Relaxed structures: Nb(110) on Ta2C(01−11) (anti-CdI2 structure)

The metal film is strained to fit the substrate, and the learned potential PET-MAD placed it. DFT then relaxed the substrate's upper half and the film's two nearest planes, with the rest of the film rigid.

The substrate's slab alone (20 C and 40 Ta atoms), relaxed in r2SCAN+rVV10:
60
Lattice="-7.757 5.6171 0 -7.757 -5.6171 0 0 0 27.9623" pbc="T T F"
C -10.86 -3.072 5.5
C -7.757 -3.072 5.5
C -4.654 -3.072 5.5
C -9.308 2.545 5.5
C -6.205 2.545 5.5
Ta -13.962 1.054 5.564
Ta -10.86 1.054 5.564
Ta -7.757 1.054 5.564
Ta -4.654 1.054 5.564
Ta -1.551 1.054 5.564
Ta -12.411 -1.593 5.847
Ta -9.308 -1.593 5.847
Ta -6.206 -1.593 5.847
Ta -3.103 -1.593 5.847
Ta -7.757 4.025 5.847
Ta -10.86 -3.292 7.819
Ta -7.757 -3.292 7.819
Ta -4.654 -3.292 7.819
Ta -9.309 2.325 7.819
Ta -6.206 2.325 7.819
C -12.411 -1.761 7.987
C -9.309 -1.761 7.987
C -6.206 -1.761 7.987
C -3.103 -1.761 7.987
C -7.757 3.856 7.987
Ta -13.963 -0.232 8.175
Ta -10.86 -0.232 8.175
Ta -7.757 -0.232 8.175
Ta -4.654 -0.232 8.175
Ta -1.551 -0.232 8.175
Ta -12.411 -2.004 10.16
Ta -9.309 -2.004 10.16
Ta -6.206 -2.004 10.16
Ta -3.103 -2.004 10.16
Ta -7.757 3.613 10.16
C -13.963 -0.475 10.347
C -10.86 -0.475 10.347
C -7.757 -0.475 10.347
C -4.654 -0.475 10.347
C -1.551 -0.475 10.347
Ta -7.757 -4.561 10.515
Ta -12.411 1.056 10.515
Ta -9.308 1.056 10.515
Ta -6.205 1.056 10.515
Ta -3.102 1.056 10.515
Ta -13.962 -0.644 12.488
Ta -10.86 -0.644 12.488
Ta -7.757 -0.644 12.488
Ta -4.654 -0.644 12.488
Ta -1.551 -0.644 12.488
C -7.757 -4.781 12.835
Ta -9.309 -3.29 12.77
Ta -6.206 -3.29 12.77
C -12.411 0.836 12.835
C -9.308 0.836 12.835
C -6.206 0.836 12.835
C -3.103 0.836 12.835
Ta -10.86 2.327 12.77
Ta -7.757 2.327 12.77
Ta -4.654 2.328 12.77

The strained film alone (48 Nb atoms), relaxed in r2SCAN+rVV10:
48
Lattice="-7.757 5.6171 0 -7.757 -5.6171 0 0 0 27.9623" pbc="T T F"
Nb -9.505 -3.37 14.987
Nb -6.92 -2.433 14.987
Nb -12.091 -1.497 14.987
Nb -4.334 -1.497 14.987
Nb -9.505 -0.561 14.987
Nb -1.748 -0.561 14.987
Nb -14.677 0.375 14.987
Nb -6.92 0.375 14.987
Nb -12.091 1.311 14.987
Nb -4.334 1.311 14.987
Nb -9.505 2.248 14.987
Nb -6.92 3.184 14.987
Nb -8.215 -4.305 17.331
Nb -5.63 -3.369 17.331
Nb -10.801 -2.432 17.331
Nb -8.215 -1.496 17.331
Nb -13.386 -0.56 17.331
Nb -5.629 -0.56 17.331
Nb -10.801 0.376 17.331
Nb -3.044 0.376 17.331
Nb -8.215 1.312 17.331
Nb -5.629 2.248 17.331
Nb -10.801 3.185 17.331
Nb -8.215 4.121 17.331
Nb -9.51 -3.367 19.723
Nb -6.925 -2.431 19.723
Nb -12.096 -1.495 19.723
Nb -4.339 -1.495 19.723
Nb -9.51 -0.559 19.723
Nb -1.753 -0.559 19.723
Nb -14.682 0.377 19.723
Nb -6.925 0.377 19.723
Nb -12.096 1.314 19.723
Nb -4.339 1.313 19.723
Nb -9.51 2.25 19.723
Nb -6.925 3.186 19.723
Nb -8.218 -4.304 22.053
Nb -5.632 -3.367 22.053
Nb -10.803 -2.431 22.053
Nb -8.217 -1.495 22.053
Nb -13.389 -0.559 22.053
Nb -5.632 -0.559 22.053
Nb -10.803 0.377 22.053
Nb -3.046 0.377 22.053
Nb -8.217 1.314 22.053
Nb -5.632 2.25 22.053
Nb -10.803 3.186 22.053
Nb -8.218 4.122 22.053
